Relaxed surfaces of ScTe4 (P4/mcc)

Miller indices refer to the conventional cell with roughly a = 6.5 Å, c = 7.9 Å. A slab's termination, or an adsorbate's site, needn't be the most stable one. Unless it was free, the lattice is the bulk crystal's, which may come from another functional.

A (100) slab with Te30 beyond the crystal's formula (4 Sc and 46 Te atoms), relaxed in r2SCAN+rVV10:
50
Lattice="7.6539 0 0 0 12.767 0 0 0 31.9387" pbc="T T F"
Te 3.2 0.733 7.682
Te 5.278 7.426 7.701
Te 3.084 10.811 7.987
Te 0.549 4.395 8.109
Te 0.326 7.767 8.153
Te 0.303 10.601 8.272
Te 3.265 4.147 8.545
Te 3.865 7.91 9.992
Te 3.343 1.809 10.256
Te 6.718 4.621 10.454
Te 5.909 11.001 10.769
Te 7.335 0.452 11.472
Te 7.544 7.04 11.499
Te 3.647 5.592 11.597
Te 3.318 11.814 11.597
Te 3.789 0.85 13.738
Te 3.833 7.375 13.781
Te 7.633 5.497 13.899
Te 0.004 11.802 13.94
Te 3.83 4.287 14.904
Te 7.628 2.079 15.012
Te 7.641 8.478 15.024
Te 3.812 10.601 15.159
Sc 1.976 0.031 15.979
Sc 1.983 6.398 15.95
Sc 5.671 6.369 15.988
Sc 5.678 12.736 15.96
Te 3.842 2.166 16.78
Te 0.013 4.289 16.914
Te 0.026 10.688 16.926
Te 3.824 8.48 17.035
Te 7.65 0.965 17.999
Te 0.021 7.27 18.039
Te 3.821 5.392 18.158
Te 3.865 11.917 18.201
Te 4.336 0.953 20.342
Te 4.007 7.175 20.341
Te 0.11 5.727 20.439
Te 0.318 12.315 20.467
Te 1.745 1.766 21.17
Te 0.936 8.146 21.485
Te 4.311 10.958 21.682
Te 3.788 4.857 21.946
Te 4.389 8.62 23.394
Te 7.351 2.166 23.667
Te 7.328 5 23.786
Te 7.105 8.372 23.829
Te 4.57 1.956 23.952
Te 2.376 5.341 24.238
Te 4.453 12.034 24.257

A (100) slab with Te6 beyond the crystal's formula (8 Sc and 38 Te atoms), relaxed in r2SCAN+rVV10:
46
Lattice="6.3835 0 0 0 15.3078 0 0 0 32.1224" pbc="T T F"
Te 0.74 2.066 7.176
Te 5.467 0.482 8.587
Te 0.847 4.342 8.783
Te 0.941 0.095 10.68
Te 5.367 3.828 10.764
Te 1.021 7.572 10.796
Te 5.303 11.527 10.857
Te 4.609 7.605 11.672
Te 1.782 11.493 11.678
Te 4.252 0.08 11.891
Te 2.17 3.807 11.942
Sc 6.371 13.53 12.842
Sc 0.027 1.905 12.911
Sc 6.355 5.636 12.966
Sc 6.345 9.539 12.974
Te 2.14 7.618 13.396
Te 4.173 11.526 13.427
Te 2.166 0.015 13.797
Te 4.228 3.767 13.868
Te 0.909 11.519 14.942
Te 5.442 0.01 15.027
Te 0.989 3.805 15.101
Te 5.386 7.63 15.098
Te 0.997 7.678 17.024
Te 5.394 11.502 17.021
Te 0.942 15.297 17.096
Te 5.475 3.788 17.181
Te 2.156 11.541 18.254
Te 4.217 15.293 18.325
Te 2.21 3.782 18.695
Te 4.244 7.69 18.726
Sc 0.039 5.769 19.148
Sc 0.028 9.672 19.156
Sc 6.356 13.403 19.211
Sc 0.013 1.778 19.281
Te 4.214 11.501 20.181
Te 2.131 15.228 20.231
Te 4.601 3.814 20.444
Te 1.775 7.702 20.45
Te 1.08 3.781 21.265
Te 5.362 7.736 21.327
Te 1.016 11.48 21.358
Te 5.442 15.213 21.442
Te 5.536 10.966 23.34
Te 0.916 14.826 23.536
Te 5.643 13.242 24.946

A (100) slab with Te6 beyond the crystal's formula (8 Sc and 38 Te atoms), relaxed in r2SCAN+rVV10:
46
Lattice="9.9665 0 0 1.7893 9.8046 0 0 0 32.1224" pbc="T T F"
Te 2.627 0.383 7.443
Te 3.397 2.947 7.986
Te 9.984 0.337 8.132
Te 2.349 3.316 10.544
Te 2.429 9.042 10.678
Te 8.166 8.136 10.887
Te 6.526 4.097 10.97
Te 4.087 1.129 11.597
Te 8.812 1.436 11.717
Te 4.538 6.518 11.839
Te 10.129 5.712 11.89
Sc 1.513 1.228 12.894
Sc 4.29 3.756 12.913
Sc 7.317 6.152 12.905
Sc 10.357 8.498 12.854
Te 7.439 9.105 13.377
Te 7.239 3.209 13.508
Te 1.51 4.061 13.734
Te 3.196 8.171 13.704
Te 9.385 0.667 14.957
Te 3.582 1.722 15.019
Te 5.282 5.638 15.028
Te 9.352 6.677 14.981
Te 2.404 3.128 17.141
Te 6.474 4.166 17.094
Te 8.174 8.082 17.104
Te 2.37 9.138 17.166
Te 8.56 1.634 18.418
Te 10.246 5.744 18.389
Te 4.517 6.595 18.615
Te 4.317 0.699 18.745
Sc 4.438 3.653 19.217
Sc 7.466 6.048 19.21
Sc 10.243 8.576 19.229
Sc 1.398 1.306 19.269
Te 1.626 4.093 20.232
Te 7.217 3.287 20.283
Te 2.943 8.369 20.405
Te 7.669 8.675 20.526
Te 3.59 1.669 21.236
Te 5.23 5.708 21.153
Te 9.326 0.762 21.444
Te 9.407 6.489 21.578
Te 1.772 9.467 23.991
Te 8.359 6.858 24.136
Te 9.129 9.422 24.679

A (100) slab with ScTe2 beyond the crystal's formula (8 Sc and 30 Te atoms), relaxed in r2SCAN+rVV10:
38
Lattice="6.3835 0 0 0 15.3078 0 0 0 25.5552" pbc="T T F"
Te 5.239 3.831 7.473
Te 5.239 11.476 7.473
Te 0.784 7.654 7.588
Te 1.61 3.752 8.278
Te 1.61 11.555 8.278
Te 4.391 0 8.419
Te 4.56 7.654 8.524
Sc 6.317 1.891 9.712
Sc 6.317 13.417 9.712
Sc 0.004 5.701 9.754
Sc 0.004 9.607 9.754
Te 2.086 0 10.12
Te 4.148 3.822 10.062
Te 4.148 11.485 10.062
Te 1.997 7.654 10.686
Te 5.465 0 11.738
Te 1.003 3.766 11.834
Te 1.003 11.542 11.834
Te 5.198 7.654 12.015
Te 1.185 7.654 13.541
Te 5.38 3.766 13.721
Te 5.38 11.542 13.721
Te 0.919 0 13.817
Te 4.387 7.654 14.869
Te 4.298 0 15.435
Te 2.235 3.822 15.493
Te 2.235 11.485 15.493
Sc 0.066 1.891 15.843
Sc 6.38 5.701 15.801
Sc 6.38 9.607 15.801
Sc 0.066 13.417 15.843
Te 1.823 7.654 17.032
Te 1.993 0 17.136
Te 4.774 3.752 17.277
Te 4.774 11.555 17.277
Te 5.599 7.654 17.968
Te 1.144 3.831 18.082
Te 1.144 11.476 18.082

A (100) slab with Te10 beyond the crystal's formula (8 Sc and 42 Te atoms), relaxed in r2SCAN+rVV10:
50
Lattice="9.9665 0 0 1.7893 9.8046 0 0 0 35.9787" pbc="T T F"
Te 5.571 6.514 8.562
Te 5.573 9.014 9.674
Te 1.197 0.168 9.859
Te 3.002 2.577 10.017
Te 4.464 5.168 10.693
Te 6.386 4.112 12.584
Te 2.624 9.054 12.641
Te 2.207 3.288 12.675
Te 8.157 8.097 12.888
Te 4.17 1.006 13.618
Te 8.699 1.548 13.674
Te 10.133 5.783 13.828
Te 4.514 6.526 13.866
Sc 1.459 1.223 14.788
Sc 4.413 3.689 14.795
Sc 7.292 6.032 14.785
Sc 10.349 8.628 14.799
Te 7.405 9.054 15.431
Te 7.275 3.198 15.554
Te 1.579 4.073 15.668
Te 3.142 8.191 15.674
Te 9.378 0.723 16.94
Te 3.575 1.709 16.913
Te 5.271 5.623 16.934
Te 9.33 6.722 16.853
Te 6.484 4.182 19.045
Te 2.378 9.081 19.038
Te 2.426 3.082 19.126
Te 8.181 8.096 19.065
Te 8.613 1.614 20.305
Te 10.177 5.731 20.31
Te 4.481 6.607 20.425
Te 4.351 0.751 20.548
Sc 1.406 1.177 21.179
Sc 4.464 3.772 21.193
Sc 7.343 6.116 21.184
Sc 10.297 8.582 21.191
Te 7.242 3.278 22.113
Te 1.623 4.021 22.151
Te 3.057 8.256 22.304
Te 7.586 8.799 22.361
Te 3.599 1.708 23.09
Te 9.132 0.751 23.337
Te 9.549 6.517 23.304
Te 5.37 5.692 23.395
Te 7.292 4.637 25.286
Te 8.754 7.227 25.962
Te 10.559 9.637 26.12
Te 6.182 0.791 26.305
Te 6.185 3.29 27.417

A (001) slab (8 Sc and 32 Te atoms), relaxed in r2SCAN+rVV10:
40
Lattice="9.0276 0 0 0 9.0276 0 0 0 30.2078" pbc="T T F"
Sc 0 0 8.238
Te 5.572 2.636 9.171
Te 2.636 3.456 9.171
Te 6.392 5.572 9.171
Te 3.456 6.392 9.171
Te 2.438 0.498 9.519
Te 8.529 2.438 9.519
Te 0.498 6.59 9.519
Te 6.59 8.529 9.519
Sc 4.514 4.514 11.248
Sc 0 0 11.43
Te 3.744 2.289 13.142
Te 6.739 3.744 13.142
Te 2.289 5.284 13.142
Te 5.284 6.739 13.142
Te 6.861 0.901 13.256
Te 0.901 2.166 13.256
Te 8.127 6.861 13.256
Te 2.166 8.127 13.256
Sc 4.514 4.514 15.026
Sc 0 0 15.182
Te 5.414 2.348 16.952
Te 2.348 3.613 16.952
Te 6.68 5.414 16.952
Te 3.613 6.68 16.952
Te 2.225 0.77 17.065
Te 8.258 2.225 17.065
Te 0.77 6.803 17.065
Te 6.803 8.258 17.065
Sc 4.514 4.514 18.778
Sc 0 0 18.96
Te 4.015 2.076 20.689
Te 6.952 4.015 20.689
Te 2.076 5.012 20.689
Te 5.012 6.952 20.689
Te 7.15 1.058 21.037
Te 1.058 1.878 21.037
Te 7.969 7.15 21.037
Te 1.878 7.969 21.037
Sc 4.514 4.514 21.97
